Relaxed surfaces of Pu2Al3Si4 (Cmce)

Miller indices refer to the conventional cell with roughly a = 5.7 Å, b = 14.6 Å, c = 7.7 Å. A slab's termination, or an adsorbate's site, needn't be the most stable one. Unless it was free, the lattice is the bulk crystal's, which may come from another functional.

A (101) slab (30 Al, 20 Pu and 40 Si atoms, net moment 64.8 μB), relaxed in r2SCAN with the first 18 atoms held:
90
Lattice="9.599 0 0 0 14.6616 0 0 0 25.1775" pbc="T T F"
Pu 2.59 1.615 12.226
Pu 7.39 13.047 12.226
Si 7.572 4.64 12.363
Si 2.772 10.022 12.363
Si 5.474 0.745 12.589
Al 5.474 3.222 12.589
Al 0.674 4.109 12.589
Si 0.674 6.586 12.589
Al 3.074 7.331 12.589
Al 7.873 7.331 12.589
Si 5.474 8.076 12.589
Al 5.474 10.552 12.589
Al 0.674 11.44 12.589
Si 0.674 13.917 12.589
Si 3.375 4.64 12.815
Si 8.175 10.022 12.815
Pu 8.357 1.615 12.951
Pu 3.558 13.047 12.951
Si 8.881 0.665 7.844
Pu 6.027 1.652 7.786
Si 1.569 4.544 7.827
Si 6.368 10.118 7.827
Pu 1.227 13.01 7.786
Si 4.082 13.997 7.844
Al 4.164 4.104 7.937
Al 8.964 10.557 7.937
Al 9.025 3.161 7.997
Al 6.513 7.169 8.036
Al 1.714 7.493 8.036
Al 4.226 11.5 7.997
Si 6.876 4.515 8.079
Si 2.076 10.146 8.079
Si 4.05 6.541 8.157
Si 8.849 8.12 8.157
Pu 2.226 1.667 8.498
Pu 7.025 12.994 8.498
Pu 9.155 5.684 9.838
Pu 4.356 8.978 9.838
Si 4.517 2.714 10.104
Si 9.317 11.948 10.104
Al 9.554 0.022 10.251
Si 7.16 0.747 10.328
Al 7.213 3.222 10.271
Al 2.433 4.16 10.296
Si 2.467 6.626 10.277
Si 7.267 8.035 10.277
Al 7.233 10.502 10.296
Al 2.413 11.44 10.271
Si 2.361 13.915 10.328
Al 4.754 14.64 10.251
Si 0.292 2.698 10.519
Si 5.091 11.964 10.519
Pu 5.353 5.692 10.771
Pu 0.554 8.969 10.771
Pu 5.594 5.692 14.406
Pu 0.795 8.969 14.406
Si 1.057 2.698 14.659
Si 5.856 11.964 14.659
Si 3.787 0.747 14.849
Si 8.587 13.915 14.849
Al 1.394 0.022 14.926
Al 3.735 3.222 14.907
Al 8.514 4.16 14.881
Si 8.48 6.626 14.9
Si 3.681 8.035 14.9
Al 3.715 10.502 14.881
Al 8.534 11.44 14.907
Al 6.193 14.64 14.926
Si 6.43 2.714 15.074
Si 1.631 11.948 15.074
Pu 1.792 5.684 15.339
Pu 6.592 8.978 15.339
Pu 8.722 1.667 16.68
Pu 3.922 12.994 16.68
Si 6.898 6.541 17.021
Si 2.098 8.12 17.021
Si 4.072 4.515 17.098
Al 4.434 7.169 17.141
Al 9.234 7.493 17.141
Si 8.871 10.146 17.098
Al 1.922 3.161 17.181
Al 6.783 4.104 17.241
Al 1.984 10.557 17.241
Al 6.722 11.5 17.181
Si 2.066 0.665 17.333
Si 6.866 13.997 17.333
Pu 4.921 1.652 17.391
Si 9.379 4.544 17.35
Si 4.579 10.118 17.35
Pu 0.121 13.01 17.391

A (110) slab (24 Al, 16 Pu and 32 Si atoms, net moment 84.4 μB), relaxed in r2SCAN:
72
Lattice="7.8754 0 0 0 15.3642 0 0 0 25.9551" pbc="T T F"
Al 1.301 3.977 7.854
Al 5.395 5.992 8.141
Al 5.533 13.693 8.274
Pu 2.49 14.8 8.448
Pu 2.479 7.103 8.486
Si 5.156 0.744 8.628
Si 3.65 4.359 8.612
Si 3.684 12.157 8.578
Si 7.716 5.675 8.873
Si 5.136 8.317 8.887
Si 7.869 13.298 8.907
Si 1.122 1.993 9.388
Si 1.08 9.724 9.389
Pu 6.3 3.233 9.647
Al 7.327 0.217 9.75
Pu 6.307 10.922 9.653
Al 3.464 9.867 9.804
Al 3.497 2.033 9.94
Al 7.417 7.896 9.884
Al 4.355 5.747 10.681
Al 4.378 13.385 10.693
Pu 1.601 12.104 11.109
Pu 1.551 4.449 11.172
Si 6.814 13.53 11.188
Si 6.779 5.812 11.304
Si 2.514 14.964 11.322
Si 2.452 7.273 11.359
Si 0.126 1.873 11.766
Si 0.141 9.567 11.777
Si 4.323 3.431 11.911
Si 4.338 11.1 11.881
Pu 5.332 0.649 12.297
Pu 5.305 8.319 12.256
Al 2.455 9.487 12.637
Al 2.447 1.794 12.664
Al 6.823 11.554 12.937
Al 6.825 3.81 13.018
Al 3.317 5.877 13.318
Al 3.325 13.57 13.291
Pu 0.467 7.046 13.699
Pu 0.44 14.715 13.658
Si 1.45 11.933 14.044
Si 1.434 4.265 14.074
Si 5.632 5.797 14.178
Si 5.646 13.491 14.189
Si 3.259 0.401 14.633
Si 3.321 8.091 14.596
Si 6.868 9.552 14.651
Si 6.834 1.834 14.767
Pu 4.171 3.261 14.846
Pu 4.221 10.915 14.783
Al 1.395 1.979 15.262
Al 1.417 9.617 15.274
Al 2.275 13.332 16.015
Al 6.231 7.468 16.071
Al 2.309 5.497 16.151
Al 6.321 15.147 16.205
Pu 7.341 4.442 16.302
Pu 7.347 12.131 16.308
Si 4.693 5.64 16.566
Si 4.65 13.371 16.568
Si 5.779 2.066 17.048
Si 0.637 7.047 17.068
Si 5.931 9.689 17.082
Si 2.123 11.005 17.343
Si 0.617 14.62 17.327
Si 2.088 3.207 17.377
Pu 3.282 0.564 17.507
Pu 3.293 8.261 17.469
Al 0.239 1.671 17.681
Al 0.377 9.372 17.814
Al 4.471 11.388 18.101

A (021) slab (24 Al, 16 Pu and 32 Si atoms, net moment 83.2 μB), relaxed in r2SCAN:
72
Lattice="11.0017 0 0 3.011 11.1103 0 0 0 25.847" pbc="T T F"
Al 8.744 3.591 7.448
Si 3.158 5.094 8.394
Si 4.667 10.674 8.489
Pu 6.92 1.127 8.565
Pu 8.406 6.644 8.563
Pu 1.535 2.578 8.716
Pu 3.018 8.125 8.744
Al 3.947 0.484 9.218
Al 4.633 3.122 9.177
Al 5.418 6.078 9.183
Al 6.162 8.705 9.222
Si 6.991 4.073 9.273
Si 11.093 7.656 9.281
Si 8.524 9.613 9.255
Si 11.726 10.008 9.278
Si 9.563 2.102 9.385
Si 10.212 4.472 9.378
Al 12.365 5.632 10.205
Al 10.803 0.012 10.254
Si 2.168 0.743 10.999
Si 3.024 3.805 10.997
Si 3.72 6.328 11.032
Si 4.511 9.336 11.034
Si 5.577 1.464 11.246
Si 7.082 7.031 11.247
Al 9.492 7.877 11.223
Al 10.241 10.625 11.23
Al 7.98 2.315 11.31
Al 8.729 5.086 11.3
Pu 11.203 2.923 11.868
Pu 12.689 8.488 11.871
Pu 5.793 4.397 12.22
Pu 7.284 9.949 12.211
Si 10.956 5.974 12.424
Si 9.421 0.429 12.499
Al 3.436 2.053 12.899
Al 4.939 7.604 12.948
Si 9.956 9.228 13.348
Si 8.42 3.682 13.423
Pu 2.583 5.259 13.627
Pu 4.102 10.818 13.636
Pu 6.688 1.169 13.976
Pu 8.174 6.734 13.979
Al 10.648 4.571 14.547
Al 11.397 7.341 14.537
Al 9.885 1.78 14.624
Si 1.293 2.625 14.6
Si 2.798 8.192 14.601
Al 12.147 10.142 14.617
Si 3.864 0.32 14.813
Si 4.655 3.328 14.815
Si 6.207 8.913 14.848
Si 5.351 5.851 14.85
Al 7.012 4.025 15.642
Al 8.574 9.644 15.593
Si 9.165 5.184 16.469
Si 9.814 7.554 16.462
Si 10.853 0.044 16.592
Al 2.213 0.952 16.625
Si 8.283 2 16.566
Si 12.386 5.584 16.574
Al 4.428 9.173 16.629
Si 10.662 10.759 16.569
Al 2.958 3.578 16.664
Al 3.743 6.534 16.67
Pu 5.357 1.531 17.103
Pu 6.84 7.079 17.131
Pu 10.971 3.012 17.284
Pu 12.456 8.53 17.282
Si 6.719 10.092 17.358
Si 5.217 4.562 17.453
Al 10.633 6.066 18.399

A (131) slab (24 Al, 16 Pu and 32 Si atoms, net moment 88.7 μB), relaxed in r2SCAN:
72
Lattice="9.599 0 0 -4.4225 10.0737 0 0 0 28.6371" pbc="T T F"
Si 4.859 2.46 7.583
Si 3.846 4.629 7.886
Si -0.557 4.269 7.964
Al 6.364 4.595 8.171
Pu 1.762 2.369 8.511
Al 1.563 5.41 8.746
Si 3.021 8.821 8.754
Pu 7.479 1.827 9.056
Al 5.279 9.642 9.288
Al 0.788 9.72 9.418
Pu -1.363 6.822 9.599
Si -1.759 9.855 9.711
Al 4.648 3.211 9.931
Pu 4.434 6.437 10.19
Si 1.578 7.431 10.201
Al -0.252 3.941 10.453
Si 6.681 4.48 10.7
Si 2.468 4.144 10.915
Si 0.142 1.487 11.006
Si -3.251 8.505 11.288
Si 5.505 1.206 11.37
Al 2.83 1.646 11.442
Pu 3.308 9.312 11.9
Al 7.624 2.413 12.15
Si -0.362 5.688 12.184
Pu -0.418 8.729 12.356
Al 2.045 6.31 12.508
Al -2.763 6.338 12.621
Pu 4.697 3.806 12.931
Al 1.075 0.105 13.166
Si 4.405 6.776 13.204
Pu 0.922 3.263 13.484
Al 5.834 0.817 13.852
Si 7.572 4.204 13.878
Si 3.171 1.338 13.979
Si 8.556 1.078 14.291
Si 1.797 8.4 14.347
Si -2.417 8.139 14.658
Si 2.781 5.273 14.759
Al 4.519 8.661 14.785
Pu -0.168 6.215 15.153
Si 5.948 2.701 15.433
Al -0.321 9.373 15.471
Pu 5.656 5.672 15.706
Al 3.518 3.14 16.017
Al -1.29 3.168 16.129
Pu 1.172 0.749 16.282
Si 1.117 3.789 16.454
Al 2.729 7.064 16.488
Pu 7.045 0.166 16.737
Al -2.076 7.832 17.195
Si 4.005 0.973 17.349
Si 4.848 8.272 17.267
Si 0.612 7.991 17.631
Si -1.714 5.333 17.722
Si 3.672 4.997 17.937
Al 1.006 5.537 18.184
Si -0.824 2.047 18.436
Pu 5.919 3.04 18.447
Al 5.705 6.267 18.706
Si -1.91 9.697 18.926
Pu 2.117 2.655 19.038
Al 5.143 9.832 19.219
Al 0.651 9.909 19.349
Pu 2.874 7.651 19.581
Si 7.332 0.656 19.883
Al -0.809 4.068 19.892
Pu -1.008 7.109 20.126
Al 3.989 4.882 20.466
Si 1.311 5.208 20.673
Si 6.507 4.848 20.751
Si 5.494 7.018 21.055

A (041) slab (24 Al, 16 Pu and 32 Si atoms, net moment 85.2 μB), relaxed in r2SCAN with the first 28 atoms held:
72
Lattice="5.7556 0 0 -2.8778 17.0235 0 0 0 28.4088" pbc="T T F"
Si 2.878 16.205 11.865
Si 2.878 11.899 11.97
Pu 0 2.226 12.125
Si 1.439 4.879 12.427
Si 4.317 4.879 12.427
Al 0 6.933 12.582
Si -1.439 8.987 12.737
Si 1.439 8.987 12.737
Pu 0 11.641 13.039
Si 2.878 1.968 13.195
Si 0 14.686 13.299
Al -1.439 16.987 13.81
Al 1.439 16.987 13.81
Al 2.878 10.4 14.236
Pu 2.878 14.016 14.173
Pu 2.878 6.784 14.3
Al 1.439 3.813 14.663
Al 4.317 3.813 14.663
Si 0 6.114 15.173
Si 0 1.809 15.278
Pu 0 9.159 15.433
Si -1.439 11.813 15.736
Si 1.439 11.813 15.736
Al 0 13.867 15.89
Si -1.439 15.921 16.045
Si 1.439 15.921 16.045
Pu 2.878 1.551 16.347
Si 2.878 8.901 16.503
Al 0 13.133 7.611
Pu 0 9.961 7.849
Al 1.409 7.161 8.072
Al 4.346 7.161 8.072
Si 2.878 9.283 8.281
Si 2.878 5.186 8.565
Pu 2.878 12.374 8.936
Si -1.233 14.907 9.014
Si 1.233 14.907 9.014
Si 1.185 2.124 9.287
Si 4.57 2.124 9.287
Al 2.878 16.906 9.409
Pu 0 4.786 9.692
Si 0 12.05 9.979
Si 0 7.788 10.11
Al -1.481 10.028 10.513
Al 1.481 10.028 10.513
Al 2.878 3.542 10.648
Pu 0 17.014 10.803
Pu 2.878 7.105 10.953
Al -1.451 13.956 11.331
Al 1.451 13.956 11.331
Si 2.878 4.619 16.585
Al 1.444 6.838 17.17
Al 4.312 6.838 17.17
Pu 2.878 13.694 17.52
Pu 0 3.805 17.65
Al 0 0.277 17.797
Al -1.46 10.725 17.934
Al 1.46 10.725 17.934
Si 0 13.023 18.366
Si 0 8.71 18.647
Pu 0 16.046 18.773
Al 2.878 3.962 19.04
Si 1.697 1.691 19.172
Si 4.058 1.691 19.172
Si 1.218 5.919 19.506
Si 4.538 5.919 19.506
Pu 2.878 8.433 19.534
Si 2.878 15.667 19.886
Si 2.878 11.545 20.19
Al -1.415 13.7 20.397
Al 1.415 13.7 20.397
Pu 0 10.965 20.555

A (011) slab (18 Al, 12 Pu and 24 Si atoms, net moment 65 μB), relaxed in r2SCAN with the first 20 atoms held:
54
Lattice="5.7556 0 0 0 16.5523 0 0 0 25.2101" pbc="T T F"
Si 0 14.343 10.785
Si 2.878 12.268 11.022
Si 1.439 8.508 11.25
Si 4.317 8.508 11.25
Pu 0 11.209 11.32
Si 2.878 4.341 11.69
Pu 0 3.494 12.391
Al 1.439 6.314 12.399
Al 4.317 6.314 12.399
Al 2.878 1.783 12.605
Al 2.878 10.059 12.605
Pu 0 0.072 12.819
Al 1.439 13.804 12.811
Al 4.317 13.804 12.811
Si 2.878 15.776 13.52
Pu 0 8.909 13.89
Si 1.439 11.61 13.96
Si 4.317 11.61 13.96
Si 2.878 7.85 14.188
Si 0 5.774 14.425
Si 1.698 14.96 7.74
Si 4.058 14.96 7.74
Pu 2.878 1.119 7.972
Si 0 2.148 7.999
Si 0 10.838 8.261
Al 1.41 12.855 8.96
Al 4.346 12.855 8.96
Al 0 16.338 8.999
Al 0 8.444 9.143
Pu 2.878 10.09 9.187
Al 1.514 3.765 9.318
Al 4.241 3.765 9.318
Pu 2.878 6.557 9.551
Si 0 5.731 9.924
Si 1.295 1.526 10.495
Si 4.46 1.526 10.495
Pu 2.878 15.518 10.628
Pu 2.878 4.599 14.582
Si 1.295 2.039 14.716
Si 4.46 2.039 14.716
Si 0 14.387 15.286
Pu 2.878 13.56 15.659
Al 1.514 16.352 15.893
Al 4.241 16.352 15.893
Pu 2.878 10.027 16.023
Al 0 11.674 16.067
Al 0 3.78 16.211
Al 1.41 7.263 16.251
Al 4.346 7.263 16.251
Si 0 9.279 16.949
Si 0 1.417 17.212
Pu 2.878 2.446 17.238
Si 1.698 5.157 17.47
Si 4.058 5.157 17.47
